Relaxed point defects in Bi2Se3O10 (C2/c)

Each is one defect in a periodic cell, named by the atoms that it adds and removes. Nearby atoms may have rearranged, and its site needn't be the most stable one. Unless it was free, the lattice is the bulk crystal's, which may come from another functional.

Nb in place of one Bi atom (Bi11NbO60Se18), loosely relaxed in r2SCAN:
90
Lattice="-4.8414 3.7838 -7.4423 3.1583 -7.5676 -7.4482 -7.9997 -11.3514 0.0059" pbc="T T T"
O -4.466 -8.55 -13.18
Se -2.295 -4.529 -13.202
O -8.665 -12.099 -12.927
O -8.931 -14.963 -12.84
O -6.46 -13.763 -12.276
Bi -5.745 -10.123 -12.289
O -5.873 -5.774 -12.069
O -2.427 -5.526 -11.892
Se -9.264 -11.67 -11.404
O -6.466 -8.231 -11.338
Se -5.6 -14.694 -11.096
O -8.116 -10.362 -11.027
Se -5.263 -6.978 -11.02
O -0.082 -7.026 -10.821
O -3.839 -9.697 -10.747
O -3.851 -1.873 -10.624
O -8.64 -12.877 -10.367
Bi -0.832 -5.047 -10.029
Bi -8.837 -8.612 -9.813
O -5.298 -3.847 -9.845
O -5.484 -11.411 -9.717
O -6.211 -14.164 -9.598
O -5.819 -6.558 -9.467
Se -4.085 -10.593 -9.371
Se -4.037 -2.887 -9.334
O -2.248 -6.55 -9.18
O -10.095 -10.237 -9.062
O -2.834 -11.625 -9.044
O -2.674 -3.749 -8.992
Bi 0.696 -8.644 -8.698
Bi -7.365 -12.551 -8.562
Bi -7.01 -4.938 -8.589
O -7.434 -9.215 -8.253
O -7.494 -1.705 -8.336
O 0.362 -5.668 -8.222
O -4.206 -9.652 -8.014
O -4.259 -17.403 -7.917
O -4.381 -2.124 -7.904
Se -2.781 -14.491 -7.767
O -0.142 -3.149 -7.714
O -0.092 -10.58 -7.605
O -9.976 -7.392 -7.597
Se -2.803 -6.996 -7.628
Se -2.786 0.476 -7.622
O -1.662 -0.891 -7.424
Se -6.994 -15.754 -7.25
O -1.618 -8.254 -7.281
O -7.497 -6.685 -7.333
O -9.837 -4.565 -7.291
Se -6.965 -0.506 -7.243
O -5.281 2.227 -7.179
O -5.097 -5.147 -7.117
Se -6.8 -8.209 -6.991
O -5.556 -13.265 -6.777
O -2.116 -13.349 -6.704
O -2.193 -5.791 -6.572
Nb -10.735 -6.214 -6.514
Bi -2.382 -10.193 -6.364
O -10.253 -9.861 -6.404
Bi -2.503 -2.71 -6.355
O -6.841 -11.117 -6.085
O -7.058 -3.868 -5.953
O 1.222 -7.36 -5.943
O 0.353 -4.703 -5.713
O -7.803 -8.547 -5.648
Se -5.599 -4.583 -5.636
Se -5.654 -12.158 -5.547
O -3.601 -0.984 -5.453
O -3.624 -8.594 -5.45
O -4.222 -11.385 -5.277
O -4.447 -3.54 -5.054
Bi -0.824 -6.41 -4.862
Bi -8.731 -10.36 -4.739
O -1.142 -2.049 -4.635
O -5.719 -5.731 -4.453
O -6.056 -12.8 -4.075
Se -4.368 -0.679 -3.96
Se -4.229 -8.213 -3.898
O -1.69 -4.537 -3.929
O -9.685 -8.584 -3.701
O -3.095 -6.89 -3.566
Se -0.559 -3.224 -3.541
O -6.963 -9.729 -3.166
O -3.583 -9.411 -2.869
O -3.826 -1.895 -2.885
Bi -3.97 -4.984 -2.675
O -0.759 0.053 -2.338
O -1.258 -2.794 -2.048
Se -7.171 -10.837 -1.908
O -5.102 -6.687 -1.779

Nb in place of one Bi atom (Bi11NbO60Se18, charge +2), loosely relaxed in r2SCAN:
90
Lattice="-4.8414 3.7838 -7.4423 3.1583 -7.5676 -7.4482 -7.9997 -11.3514 0.0059" pbc="T T T"
O -2.383 -5.317 -14.451
O -8.499 -15.138 -13.276
O -4.577 -8.44 -13.152
Se -2.108 -4.363 -13.144
O -8.304 -12.359 -13.027
O -3.122 -3.088 -13.045
O -6.233 -13.851 -12.335
Bi -5.65 -10.139 -12.272
O -6.025 -5.848 -11.926
O -2.106 -5.288 -11.787
Se -9.098 -11.994 -11.512
O -6.556 -8.358 -11.234
O -8.075 -10.635 -11.112
Se -5.512 -7.01 -10.803
O 0.082 -7.011 -10.817
O -3.8 -9.692 -10.748
O -8.498 -13.17 -10.462
O -4.046 -1.889 -10.433
Bi -8.875 -8.784 -10.077
Bi -0.718 -4.997 -9.852
O -5.36 -4.019 -9.708
O -5.846 -14.034 -9.644
O -5.545 -11.24 -9.633
Se -4.101 -10.491 -9.318
O -6.363 -6.678 -9.341
O -10.059 -10.449 -9.212
O -2.087 -6.581 -9.152
Se -4.126 -3.002 -9.218
O -2.702 -3.802 -8.969
O -2.884 -11.538 -8.905
Bi -7.255 -12.635 -8.572
Bi 0.671 -8.666 -8.641
Bi -7.271 -4.85 -8.56
O -10.543 -7.389 -8.505
O -7.563 -1.656 -8.31
O -7.706 -9.208 -8.214
O 0.535 -5.812 -8.091
O -4.199 -9.479 -8.011
O -4.231 -17.051 -7.869
O -7.969 -14.65 -7.862
Se -2.8 -14.448 -7.788
O -4.442 -2.331 -7.731
Se -2.728 0.355 -7.741
O -0.141 -10.535 -7.624
Se -2.736 -6.986 -7.621
O -1.658 -1.012 -7.486
O -9.747 -4.56 -7.423
O -8.331 -6.698 -7.349
O -1.546 -8.23 -7.209
Se -7.014 -0.472 -7.211
Se -6.906 -15.856 -7.128
Se -7.175 -8.063 -7.085
O -5.432 -5.475 -6.961
O -5.466 -13.204 -6.934
O -2.15 -13.386 -6.66
O -10.114 -9.924 -6.561
Nb -10.362 -6.221 -6.554
O -2.178 -5.746 -6.579
Bi -2.434 -10.139 -6.338
Bi -2.509 -2.775 -6.286
O -7.007 -11.318 -6.072
O -7.029 -3.675 -6.026
O 0.223 -4.614 -5.674
Se -5.682 -12.213 -5.613
O -7.787 -8.643 -5.614
Se -5.713 -4.593 -5.587
O -3.623 -8.463 -5.496
O -3.553 -0.998 -5.43
O -4.35 -11.296 -5.282
O -4.399 -3.686 -5.122
Bi -8.874 -10.45 -4.797
Bi -0.909 -6.312 -4.77
O -1.136 -1.969 -4.558
O -5.948 -13.051 -4.208
O -6.01 -5.492 -4.236
Se -4.3 -8.013 -3.994
O -1.738 -4.442 -3.912
Se -4.287 -0.603 -3.939
O -3.178 -6.679 -3.651
O -9.563 -8.594 -3.575
Se -8.532 -7.214 -3.618
Se -0.557 -3.166 -3.486
O -6.773 -9.667 -3.148
O -3.705 -9.177 -2.914
O -3.854 -1.863 -2.863
Bi -4.044 -4.812 -2.632
O -8.302 -11.505 -2.112
O -1.259 -2.774 -1.988
O -5.157 -6.58 -1.795
Se -7.092 -10.456 -1.748

Nb in place of one Bi atom (Bi11NbO60Se18, charge -2), loosely relaxed in r2SCAN:
90
Lattice="-4.8414 3.7838 -7.4423 3.1583 -7.5676 -7.4482 -7.9997 -11.3514 0.0059" pbc="T T T"
O -2.33 -5.066 -14.545
O -4.538 -8.528 -13.152
Se -2.61 -4.046 -13.194
O -8.464 -12.297 -12.947
O -8.254 -15.21 -12.821
Bi -5.828 -10.157 -12.265
O -6.068 -13.631 -12.244
O -6.128 -5.774 -11.991
O -2.591 -5.119 -11.852
Se -9.122 -11.799 -11.452
O -6.55 -8.266 -11.332
O -8.03 -10.503 -11.053
Se -5.4 -14.602 -10.995
Se -5.434 -6.957 -10.984
O -3.84 -2.102 -10.766
O -3.902 -9.506 -10.615
O -8.579 -13.017 -10.363
Bi -0.841 -4.88 -10.373
O -5.434 -11.428 -9.775
O -5.324 -3.972 -9.802
Bi -8.902 -8.522 -9.643
O -6.107 -14.101 -9.519
O -6.046 -6.626 -9.418
Se -4.038 -3.004 -9.388
Se -4.128 -10.514 -9.328
O -2.055 -6.58 -9.345
O -10.013 -10.31 -9.085
O -2.797 -11.431 -8.986
O -2.68 -3.861 -8.999
Bi -7.338 -12.543 -8.547
Bi 0.616 -8.582 -8.496
Bi -7.125 -4.906 -8.499
O 0.302 -5.575 -8.312
O -7.535 -1.738 -8.289
O -7.42 -9.129 -8.173
O -4.351 -2.126 -8.022
O -4.416 -9.716 -7.901
Se -2.816 -6.951 -7.868
O -9.883 -7.473 -7.837
Se -2.761 -14.645 -7.679
O -0.175 -10.622 -7.625
O -0.113 -3.069 -7.612
Se -2.676 0.472 -7.593
O -1.667 -0.975 -7.521
O -1.849 -8.346 -7.448
O -9.637 -4.558 -7.282
Se 0.968 -4.428 -7.283
O -7.542 -6.617 -7.154
Se -7.03 -0.504 -7.205
O -5.122 -5.168 -7.085
Se -6.729 -8.12 -6.938
O -5.452 -13.244 -6.812
O -2.203 -5.852 -6.7
O -2.208 -13.4 -6.63
O -9.908 -9.928 -6.463
Nb -10.534 -6.454 -6.42
Bi -2.456 -2.726 -6.36
Bi -2.577 -10.192 -6.343
O 0.5 -7.789 -6.091
O -6.955 -11.291 -6.034
O -6.993 -3.761 -5.933
O 0.324 -4.817 -5.734
Se -5.585 -4.562 -5.613
O -3.6 -0.986 -5.608
Se -5.683 -12.238 -5.517
O -7.532 -8.584 -5.509
O -3.756 -8.559 -5.4
O -4.344 -11.32 -5.194
O -4.392 -3.57 -5.032
Bi -0.923 -6.482 -4.927
Bi -8.671 -10.345 -4.566
O -1.141 -2.035 -4.633
O -5.762 -5.688 -4.414
O -6.023 -12.993 -4.095
Se -4.329 -0.55 -4.109
O -1.777 -4.482 -3.864
Se -4.349 -8.212 -3.826
O -3.226 0.781 -3.765
O -9.489 -8.49 -3.627
O -3.219 -6.903 -3.475
Se -0.63 -3.217 -3.485
O -6.8 -10.053 -2.997
O -3.775 -1.688 -3.009
O -3.683 -9.394 -2.795
Bi -4.013 -4.98 -2.604
O -0.941 0.263 -2.165
O -1.257 -2.687 -2.002
Se -7.286 -11.026 -1.686
O -5.271 -6.615 -1.745
O -7.313 -9.927 -0.311

Nb in place of one Bi atom (Bi11NbO60Se18, charge -1, atomic moments summing to 0.8 μB), loosely relaxed in r2SCAN:
90
Lattice="-4.8414 3.7838 -7.4423 3.1583 -7.5676 -7.4482 -7.9997 -11.3514 0.0059" pbc="T T T"
O -2.26 -5.031 -14.54
O -7.975 -15.245 -13.087
O -4.539 -8.497 -13.121
Se -2.526 -4.063 -13.149
O -8.239 -12.406 -12.991
Bi -5.735 -10.174 -12.288
O -5.973 -13.624 -12.18
O -6.18 -5.829 -11.93
O -2.44 -5.178 -11.857
Se -9.035 -11.98 -11.522
O -6.568 -8.351 -11.272
O -8.018 -10.649 -11.063
Se -5.56 -6.981 -10.854
O -3.888 -2.152 -10.701
O -3.891 -9.528 -10.638
O -8.531 -13.172 -10.41
Bi -0.827 -4.95 -10.219
Bi -8.884 -8.686 -9.909
O -5.427 -11.402 -9.707
O -5.384 -4.04 -9.739
O -6.004 -14.12 -9.472
O -6.368 -6.687 -9.36
Se -4.134 -10.46 -9.292
O -2.034 -6.603 -9.304
Se -4.093 -3.07 -9.333
O -10.067 -10.372 -9.167
O -2.732 -3.934 -8.966
O -2.787 -11.33 -8.881
Bi -7.306 -12.587 -8.556
Bi 0.702 -8.568 -8.462
Bi -7.316 -4.858 -8.503
O -10.165 -7.405 -8.359
O -7.573 -1.696 -8.283
O -7.595 -9.177 -8.164
O 0.372 -5.639 -8.249
O -4.389 -2.207 -7.956
O -4.432 -9.584 -7.913
O -4.066 -17.325 -7.783
Se -2.79 -6.927 -7.801
Se -2.745 -14.551 -7.697
O -0.143 -10.577 -7.582
O -0.078 -3.124 -7.625
O -1.668 -1.013 -7.568
Se -2.67 0.44 -7.645
O -1.786 -8.285 -7.362
O -9.562 -4.451 -7.369
Se -6.978 -15.8 -7.239
O -8.116 -6.682 -7.202
Se -7.027 -0.491 -7.183
Se -6.995 -8.069 -7.007
O -5.365 -5.438 -6.974
O -5.428 -13.186 -6.886
O -2.179 -5.784 -6.686
O -2.195 -13.354 -6.6
O -9.886 -9.955 -6.52
Nb -10.278 -6.401 -6.493
Bi -2.582 -10.139 -6.344
Bi -2.423 -2.734 -6.34
O -7.013 -11.345 -6.021
O 0.593 -7.784 -5.995
O -6.985 -3.668 -6
O 0.388 -4.819 -5.692
Se -5.684 -12.227 -5.558
Se -5.66 -4.575 -5.592
O -3.558 -0.995 -5.566
O -7.567 -8.628 -5.522
O -3.751 -8.466 -5.438
O -4.379 -11.269 -5.208
O -4.362 -3.65 -5.146
Bi -0.908 -6.449 -4.893
Bi -8.742 -10.394 -4.555
O -1.093 -2.003 -4.605
O -5.939 -13.065 -4.155
O -5.928 -5.499 -4.249
Se -4.288 -0.587 -4.062
Se -4.399 -8.06 -3.905
O -1.74 -4.446 -3.872
O -3.167 0.726 -3.662
O -9.493 -8.506 -3.594
Se -8.501 -7.089 -3.502
O -3.278 -6.749 -3.547
Se -0.587 -3.193 -3.464
O -6.723 -10.07 -3.069
O -3.756 -1.75 -2.976
O -3.765 -9.227 -2.843
Bi -4.026 -4.841 -2.599
O -0.826 0.271 -2.113
O -1.227 -2.689 -1.975
O -5.306 -6.48 -1.76
Se -7.134 -10.868 -1.641

Nb in place of one Bi atom (Bi11NbO60Se18, charge +1, atomic moments summing to 0.9 μB), loosely relaxed in r2SCAN:
90
Lattice="-4.8414 3.7838 -7.4423 3.1583 -7.5676 -7.4482 -7.9997 -11.3514 0.0059" pbc="T T T"
O -8.205 -15.155 -13.215
Se -2.379 -4.399 -13.195
O -4.568 -8.448 -13.134
O -8.247 -12.336 -12.935
Bi -5.664 -10.155 -12.291
O -6.052 -13.655 -12.215
O -6.113 -5.873 -11.914
O -2.294 -5.273 -11.773
Se -9.088 -11.976 -11.454
O -6.571 -8.39 -11.224
O -8.05 -10.656 -10.98
Se -5.579 -7.011 -10.785
O -3.85 -9.611 -10.701
O -3.926 -2.112 -10.593
O -8.544 -13.182 -10.399
Bi -8.882 -8.762 -10.019
Bi -0.719 -4.964 -10.004
O -5.449 -11.384 -9.683
O -5.404 -4.053 -9.672
O -6 -14.146 -9.518
Se -4.117 -10.477 -9.308
O -6.478 -6.704 -9.341
Se -4.113 -3.08 -9.259
O -10.142 -10.383 -9.188
O -1.974 -6.613 -9.247
O -2.795 -11.381 -8.871
O -2.745 -3.943 -8.919
Bi -7.282 -12.593 -8.538
Bi 0.733 -8.694 -8.549
O -10.497 -7.35 -8.53
Bi -7.356 -4.854 -8.525
O 0.612 -5.664 -8.252
O -7.59 -1.67 -8.291
O -7.699 -9.221 -8.18
O -4.359 -9.529 -7.969
O -4.395 -2.246 -7.857
Se -2.781 -14.462 -7.761
O -4.245 -17.129 -7.725
Se -2.693 -6.955 -7.732
O -0.042 -3.186 -7.65
Se -2.734 0.394 -7.693
O -0.108 -10.54 -7.593
O -1.656 -0.986 -7.527
O -9.714 -4.496 -7.426
O -1.624 -8.288 -7.334
O -8.315 -6.717 -7.294
Se -6.856 -15.775 -7.199
Se -7.005 -0.501 -7.194
Se -7.13 -8.059 -7.073
O -5.386 -13.103 -6.96
O -5.375 2.116 -7.034
O -5.469 -5.523 -6.897
O -2.054 -5.765 -6.681
O -2.172 -13.357 -6.624
O -10.031 -9.913 -6.547
Bi -2.51 -10.132 -6.351
Nb -10.321 -6.264 -6.421
Bi -2.441 -2.754 -6.321
O -7.02 -11.33 -6.05
O 0.828 -7.724 -5.982
O -6.979 -3.601 -6.044
O 0.529 -4.851 -5.677
Se -5.661 -12.179 -5.609
O -7.68 -8.623 -5.576
Se -5.702 -4.558 -5.575
O -3.61 -8.401 -5.504
O -3.518 -0.989 -5.475
O -4.389 -11.193 -5.225
O -4.35 -3.685 -5.172
Bi -0.86 -6.404 -4.843
Bi -8.844 -10.389 -4.745
O -1.063 -1.972 -4.603
O -5.89 -13.075 -4.235
O -6.024 -5.366 -4.168
Se -4.339 -7.961 -4.015
O -1.658 -4.437 -4.014
Se -4.249 -0.566 -3.986
O -9.576 -8.515 -3.668
O -3.245 -6.631 -3.665
Se -8.532 -7.147 -3.535
Se -0.533 -3.18 -3.51
O -3.069 0.673 -3.512
O -6.853 -9.562 -3.025
O -3.756 -9.112 -2.911
O -3.777 -1.781 -2.898
Bi -4.046 -4.779 -2.624
O -8.273 -11.517 -2.07
O -1.3 -2.826 -2.031
O -5.21 -6.492 -1.792
Se -7.091 -10.444 -1.662

Nb in place of one Bi atom (Bi11NbO60Se18, charge +2), loosely relaxed in HSE06:
90
Lattice="-4.8414 3.7838 -7.4423 3.1583 -7.5676 -7.4482 -7.9997 -11.3514 0.0059" pbc="T T T"
O -2.384 -5.32 -14.444
O -8.499 -15.144 -13.307
O -4.569 -8.442 -13.172
Se -2.089 -4.368 -13.157
O -8.298 -12.397 -13.013
O -3.096 -3.111 -13.045
O -6.249 -13.869 -12.356
Bi -5.626 -10.113 -12.273
O -6.031 -5.869 -11.928
O -2.083 -5.289 -11.811
Se -9.083 -12.006 -11.515
O -6.537 -8.356 -11.228
O -8.086 -10.65 -11.118
Se -5.517 -7.013 -10.809
O 0.063 -6.998 -10.838
O -3.815 -9.689 -10.734
O -8.491 -13.153 -10.452
O -4.056 -1.89 -10.425
Bi -8.89 -8.823 -10.08
Bi -0.733 -5.024 -9.855
O -5.859 -14.025 -9.675
O -5.357 -4.007 -9.682
O -5.539 -11.226 -9.607
O -6.35 -6.674 -9.352
Se -4.102 -10.486 -9.315
O -10.067 -10.442 -9.19
Se -4.124 -3.001 -9.223
O -2.087 -6.577 -9.134
O -2.709 -3.792 -8.998
O -2.896 -11.531 -8.927
Bi -7.236 -12.656 -8.586
Bi 0.691 -8.699 -8.646
Bi -7.246 -4.87 -8.565
O -10.556 -7.375 -8.498
O -7.577 -1.639 -8.314
O -7.72 -9.187 -8.216
O 0.54 -5.783 -8.098
O -4.186 -9.474 -8.024
O -4.214 -17.045 -7.861
O -7.954 -14.643 -7.862
Se -2.792 -14.476 -7.773
O -4.425 -2.322 -7.751
Se -2.722 0.361 -7.725
O -0.12 -10.533 -7.62
Se -2.725 -6.989 -7.612
O -1.676 -0.999 -7.48
O -9.761 -4.579 -7.417
O -8.354 -6.713 -7.336
O -1.557 -8.229 -7.213
Se -7.019 -0.472 -7.222
Se -6.907 -15.841 -7.143
Se -7.205 -8.053 -7.09
O -5.483 -13.196 -6.925
O -5.456 -5.496 -6.935
O -2.146 -13.427 -6.656
O -10.101 -9.936 -6.551
Nb -10.373 -6.216 -6.559
O -2.166 -5.764 -6.576
Bi -2.451 -10.109 -6.33
Bi -2.538 -2.736 -6.28
O -7.001 -11.318 -6.044
O -7.022 -3.689 -5.997
O 0.241 -4.612 -5.69
Se -5.682 -12.212 -5.615
O -7.799 -8.639 -5.626
Se -5.719 -4.606 -5.578
O -3.626 -8.468 -5.473
O -3.571 -0.995 -5.421
O -4.357 -11.302 -5.307
O -4.405 -3.712 -5.139
Bi -8.855 -10.421 -4.798
Bi -0.883 -6.278 -4.783
O -1.146 -1.987 -4.561
O -5.934 -13.051 -4.223
O -6.007 -5.502 -4.238
Se -4.293 -8.009 -3.982
O -1.721 -4.442 -3.909
Se -4.288 -0.59 -3.936
O -3.195 -6.682 -3.655
O -9.565 -8.573 -3.592
Se -8.55 -7.205 -3.639
Se -0.564 -3.167 -3.5
O -6.774 -9.657 -3.117
O -3.695 -9.15 -2.897
O -3.846 -1.835 -2.87
Bi -4.068 -4.85 -2.625
O -8.289 -11.484 -2.078
O -1.255 -2.772 -2.009
O -5.165 -6.591 -1.773
Se -7.091 -10.443 -1.731

Nb in place of one Bi atom (Bi11NbO60Se18, charge +1, atomic moments summing to 0.9 μB), loosely relaxed in HSE06:
90
Lattice="-4.8414 3.7838 -7.4423 3.1583 -7.5676 -7.4482 -7.9997 -11.3514 0.0059" pbc="T T T"
O -8.146 -15.128 -13.2
O -4.561 -8.451 -13.165
Se -2.457 -4.479 -13.18
O -8.196 -12.347 -12.911
Bi -5.656 -10.131 -12.309
O -6.008 -13.667 -12.217
O -6.122 -5.893 -11.927
O -2.359 -5.304 -11.75
Se -9.053 -11.976 -11.465
O -6.559 -8.385 -11.229
O -8.057 -10.648 -10.989
Se -5.586 -7.013 -10.8
O -3.866 -9.602 -10.68
O -3.951 -2.104 -10.597
O -8.531 -13.153 -10.386
Bi -8.891 -8.785 -10.011
Bi -0.716 -4.976 -10.001
O -5.448 -11.373 -9.672
O -5.398 -4.033 -9.65
O -6.003 -14.134 -9.53
O -6.462 -6.697 -9.361
Se -4.128 -10.469 -9.304
Se -4.112 -3.065 -9.272
O -10.136 -10.37 -9.163
O -1.963 -6.605 -9.243
O -2.748 -3.915 -8.951
O -2.817 -11.371 -8.884
Bi 0.726 -8.739 -8.593
Bi -7.259 -12.607 -8.549
O -10.502 -7.355 -8.515
Bi -7.342 -4.876 -8.523
O 0.592 -5.629 -8.267
O -7.603 -1.669 -8.309
O -7.697 -9.199 -8.18
O -4.362 -9.53 -7.975
O -4.379 -2.224 -7.884
Se -2.69 -6.967 -7.75
O -4.213 -17.128 -7.703
Se -2.755 -14.505 -7.744
Se -2.714 0.413 -7.675
O -0.097 -10.555 -7.617
O -0.032 -3.173 -7.641
O -1.666 -0.965 -7.524
O -1.651 -8.301 -7.368
O -9.679 -4.493 -7.437
O -8.312 -6.739 -7.281
Se -6.879 -15.764 -7.204
Se -7.016 -0.515 -7.222
Se -7.134 -8.054 -7.075
O -5.396 2.055 -7
O -5.404 -13.105 -6.94
O -5.481 -5.533 -6.882
O -2.071 -5.798 -6.688
O -2.157 -13.384 -6.634
O -9.998 -9.916 -6.536
Nb -10.306 -6.269 -6.401
Bi -2.534 -10.11 -6.347
Bi -2.468 -2.713 -6.338
O -7.014 -11.338 -6.016
O 0.8 -7.769 -5.966
O -6.962 -3.608 -6.024
O 0.505 -4.865 -5.704
Se -5.661 -12.182 -5.603
O -7.668 -8.62 -5.582
Se -5.696 -4.563 -5.578
O -3.609 -8.403 -5.486
O -3.545 -0.983 -5.476
O -4.397 -11.197 -5.247
O -4.348 -3.703 -5.196
Bi -0.898 -6.36 -4.842
Bi -8.809 -10.347 -4.74
O -1.082 -1.987 -4.616
O -5.873 -13.069 -4.238
O -6.007 -5.372 -4.182
Se -4.333 -7.968 -4.007
O -1.666 -4.428 -4.014
Se -4.251 -0.543 -3.996
O -9.56 -8.491 -3.666
O -3.267 -6.634 -3.675
Se -8.523 -7.135 -3.531
Se -0.544 -3.181 -3.539
O -3.09 0.693 -3.549
O -6.851 -9.568 -2.981
O -3.744 -9.092 -2.901
O -3.765 -1.745 -2.916
Bi -4.104 -4.823 -2.613
O -1.278 -2.813 -2.058
O -8.258 -11.511 -1.999
O -5.237 -6.505 -1.786
Se -7.083 -10.443 -1.627

Nb in place of one Bi atom (Bi11NbO60Se18), loosely relaxed in HSE06:
90
Lattice="-4.8414 3.7838 -7.4423 3.1583 -7.5676 -7.4482 -7.9997 -11.3514 0.0059" pbc="T T T"
O -4.459 -8.56 -13.202
Se -2.297 -4.532 -13.207
O -8.944 -14.97 -12.875
O -8.666 -12.104 -12.898
O -6.484 -13.774 -12.283
Bi -5.72 -10.107 -12.299
O -5.872 -5.801 -12.074
O -2.419 -5.521 -11.907
Se -9.261 -11.668 -11.391
O -6.438 -8.239 -11.333
Se -5.618 -14.683 -11.116
O -8.134 -10.367 -11.02
Se -5.26 -6.988 -11.032
O -0.104 -7.017 -10.835
O -3.853 -9.697 -10.736
O -3.856 -1.873 -10.619
O -8.638 -12.856 -10.352
Bi -0.849 -5.069 -10.024
Bi -8.856 -8.643 -9.808
O -5.286 -3.835 -9.829
O -5.475 -11.402 -9.695
O -6.211 -14.154 -9.624
O -5.806 -6.561 -9.49
Se -4.082 -10.592 -9.372
Se -4.03 -2.884 -9.341
O -2.241 -6.548 -9.159
O -2.84 -11.617 -9.07
O -10.106 -10.233 -9.037
O -2.675 -3.737 -9.015
Bi 0.713 -8.679 -8.706
Bi -7.345 -12.571 -8.573
Bi -6.984 -4.97 -8.597
O -7.445 -9.204 -8.255
O -7.508 -1.691 -8.342
O 0.36 -5.641 -8.227
O -4.184 -9.653 -8.029
O -4.254 -17.393 -7.917
O -4.362 -2.115 -7.925
Se -2.786 -14.498 -7.755
O -0.124 -3.142 -7.71
O -0.081 -10.588 -7.606
O -9.998 -7.374 -7.572
Se -2.789 -6.999 -7.619
Se -2.777 0.475 -7.605
O -1.671 -0.878 -7.417
Se -6.999 -15.744 -7.261
O -1.629 -8.255 -7.285
O -7.484 -6.702 -7.348
O -9.873 -4.568 -7.284
Se -6.972 -0.51 -7.255
O -5.293 2.218 -7.167
O -5.109 -5.157 -7.105
Se -6.806 -8.216 -7.004
O -5.567 -13.258 -6.763
O -2.122 -13.372 -6.697
O -2.179 -5.809 -6.569
Nb -10.756 -6.204 -6.509
Bi -2.401 -10.17 -6.353
O -10.241 -9.873 -6.397
Bi -2.519 -2.678 -6.351
O -6.834 -11.122 -6.058
O 1.229 -7.372 -5.935
O -7.048 -3.885 -5.93
O -7.793 -8.549 -5.663
O 0.364 -4.708 -5.732
Se -5.596 -4.589 -5.634
Se -5.654 -12.158 -5.545
O -3.625 -8.596 -5.434
O -3.607 -0.986 -5.44
O -4.226 -11.398 -5.294
O -4.449 -3.552 -5.073
Bi -0.8 -6.38 -4.869
Bi -8.715 -10.325 -4.734
O -1.148 -2.072 -4.639
O -5.701 -5.732 -4.464
O -6.044 -12.8 -4.084
Se -4.364 -0.671 -3.956
Se -4.223 -8.213 -3.891
O -1.67 -4.539 -3.922
O -9.685 -8.566 -3.712
O -3.112 -6.898 -3.566
Se -0.562 -3.229 -3.553
O -6.981 -9.717 -3.147
O -3.578 -9.396 -2.87
O -3.819 -1.873 -2.891
Bi -3.991 -5.02 -2.67
O -0.757 0.076 -2.307
O -1.248 -2.789 -2.069
Se -7.182 -10.813 -1.896
O -5.115 -6.689 -1.759

Nb in place of one Bi atom (Bi11NbO60Se18, charge -1, atomic moments summing to 0.8 μB), loosely relaxed in HSE06:
90
Lattice="-4.8414 3.7838 -7.4423 3.1583 -7.5676 -7.4482 -7.9997 -11.3514 0.0059" pbc="T T T"
O -2.28 -5.066 -14.524
Se -2.535 -4.095 -13.153
O -4.533 -8.496 -13.143
O -8.234 -12.434 -12.98
Bi -5.714 -10.144 -12.294
O -5.984 -13.642 -12.207
O -6.185 -5.858 -11.926
O -2.437 -5.193 -11.867
Se -9.022 -11.985 -11.527
O -6.551 -8.355 -11.257
O -8.029 -10.657 -11.074
Se -5.567 -6.989 -10.849
O -3.907 -2.15 -10.691
O -3.903 -9.529 -10.624
O -8.52 -13.151 -10.406
Bi -0.853 -4.98 -10.209
Bi -8.9 -8.719 -9.894
O -5.431 -11.383 -9.686
O -5.385 -4.028 -9.711
O -6.003 -14.1 -9.512
O -6.364 -6.691 -9.365
Se -4.14 -10.454 -9.289
O -2.042 -6.603 -9.296
Se -4.098 -3.065 -9.335
O -10.073 -10.371 -9.137
O -2.746 -3.926 -8.992
O -2.805 -11.326 -8.896
Bi -7.288 -12.608 -8.565
Bi 0.728 -8.605 -8.475
Bi -7.3 -4.888 -8.498
O -10.187 -7.405 -8.375
O 0.372 -5.613 -8.257
O -7.578 -1.675 -8.29
O -7.609 -9.162 -8.157
O -4.375 -2.202 -7.969
O -4.423 -9.574 -7.925
O -4.057 -17.32 -7.78
Se -2.783 -6.932 -7.8
Se -2.73 -14.565 -7.689
O -0.126 -10.578 -7.585
O -0.063 -3.121 -7.625
O -1.677 -1.006 -7.561
Se -2.663 0.434 -7.626
O -1.797 -8.283 -7.373
O -9.564 -4.454 -7.375
Se -6.983 -15.79 -7.25
O -8.124 -6.697 -7.199
Se -7.03 -0.488 -7.196
Se -7.017 -8.065 -7.007
O -5.436 -13.184 -6.869
O -5.386 -5.456 -6.95
O -2.17 -5.803 -6.694
O -2.183 -13.381 -6.601
O -9.876 -9.976 -6.508
Nb -10.284 -6.389 -6.506
Bi -2.601 -10.106 -6.334
Bi -2.442 -2.709 -6.334
O -7.003 -11.352 -5.988
O 0.605 -7.777 -5.972
O -6.972 -3.674 -5.976
O -11.126 -7.663 -5.679
O 0.395 -4.82 -5.715
Se -5.68 -12.228 -5.553
Se -5.66 -4.582 -5.586
O -3.564 -1 -5.552
O -7.576 -8.627 -5.531
O -3.75 -8.462 -5.42
O -4.38 -11.278 -5.228
O -4.363 -3.67 -5.166
Bi -0.89 -6.417 -4.905
Bi -8.724 -10.362 -4.553
O -1.099 -2.022 -4.611
O -5.922 -5.498 -4.252
O -5.922 -13.064 -4.161
Se -4.283 -0.582 -4.057
Se -4.387 -8.048 -3.897
O -1.726 -4.441 -3.87
O -3.183 0.728 -3.675
O -9.49 -8.488 -3.604
O -3.289 -6.738 -3.562
Se -8.511 -7.081 -3.531
Se -0.59 -3.196 -3.478
O -6.738 -10.046 -3.046
O -3.747 -1.727 -2.976
O -3.752 -9.191 -2.834
Bi -4.052 -4.868 -2.589
O -0.807 0.274 -2.084
O -1.21 -2.682 -1.995
O -5.301 -6.488 -1.742
Se -7.132 -10.847 -1.632
